Relaxed point defects in ZnMoN2 (P63mc)

Each is one defect in a periodic cell, named by the atoms that it adds and removes. Nearby atoms may have rearranged, and its site needn't be the most stable one. Unless it was free, the lattice is the bulk crystal's, which may come from another functional.

One interstitial Ne atom (Mo18N36NeZn18), relaxed in r2SCAN with the lattice free:
73
Lattice="4.3906 7.6047 0 4.3906 -7.6047 0 0 0 -11.4443" pbc="T T T"
Zn 2.881 -3.406 -11.414
Zn 5.9 -3.406 -11.414
Zn 4.391 -0.792 -11.414
Zn 2.894 1.671 -11.401
Zn 5.887 1.671 -11.401
Zn 4.391 4.263 -11.401
N 4.391 -4.193 -10.083
N 2.955 -1.706 -10.083
N 5.826 -1.706 -10.083
N 4.391 0.84 -10.111
N 1.503 0.867 -10.087
N 7.279 0.867 -10.087
N 2.923 3.382 -10.111
N 5.858 3.382 -10.111
N 4.391 5.87 -10.087
Mo 4.391 -5.922 -8.794
Mo 2.925 -3.381 -8.765
Mo 5.856 -3.381 -8.765
Mo 1.458 -0.841 -8.794
Mo 4.391 -0.843 -8.765
Mo 7.324 -0.841 -8.794
Mo 2.926 1.689 -8.77
Mo 5.855 1.689 -8.77
Mo 4.391 4.226 -8.77
N 4.391 -4.232 -7.568
N 2.921 -1.686 -7.568
N 5.86 -1.686 -7.568
N 1.457 0.841 -7.571
N 4.391 0.839 -7.562
N 7.324 0.841 -7.571
N 2.922 3.383 -7.562
N 5.86 3.383 -7.562
N 4.391 5.922 -7.571
Zn 4.391 -4.23 -5.697
Zn 2.923 -1.687 -5.697
Zn 5.858 -1.687 -5.697
Zn 1.459 0.842 -5.693
Zn 4.391 0.846 -5.686
Zn 7.322 0.842 -5.693
Zn 2.928 3.379 -5.686
Zn 5.853 3.379 -5.686
Zn 4.391 5.92 -5.693
N 4.391 -5.917 -4.408
N 2.922 -3.383 -4.416
N 5.859 -3.383 -4.416
N 1.462 -0.844 -4.408
N 4.391 -0.839 -4.416
N 7.319 -0.844 -4.408
N 2.928 1.69 -4.395
N 5.853 1.69 -4.395
N 4.391 4.224 -4.395
Mo 4.391 -4.215 -3.094
Mo 2.935 -1.695 -3.094
Mo 5.846 -1.695 -3.094
Mo 1.469 0.848 -3.07
Mo 4.391 0.847 -3.065
Mo 7.312 0.848 -3.07
Mo 2.929 3.379 -3.065
Mo 5.852 3.379 -3.065
Mo 4.391 5.908 -3.07
N 4.391 -5.854 -1.886
N 2.935 -3.375 -1.864
N 5.846 -3.375 -1.864
N 1.516 -0.875 -1.886
N 4.391 -0.854 -1.864
N 7.265 -0.875 -1.886
N 2.928 1.69 -1.849
N 5.853 1.69 -1.849
N 4.391 4.224 -1.849
Ne 0 0 -0.362
Zn 4.391 -5.552 -0.017
Zn 1.777 -1.026 -0.017
Zn 7.004 -1.026 -0.017
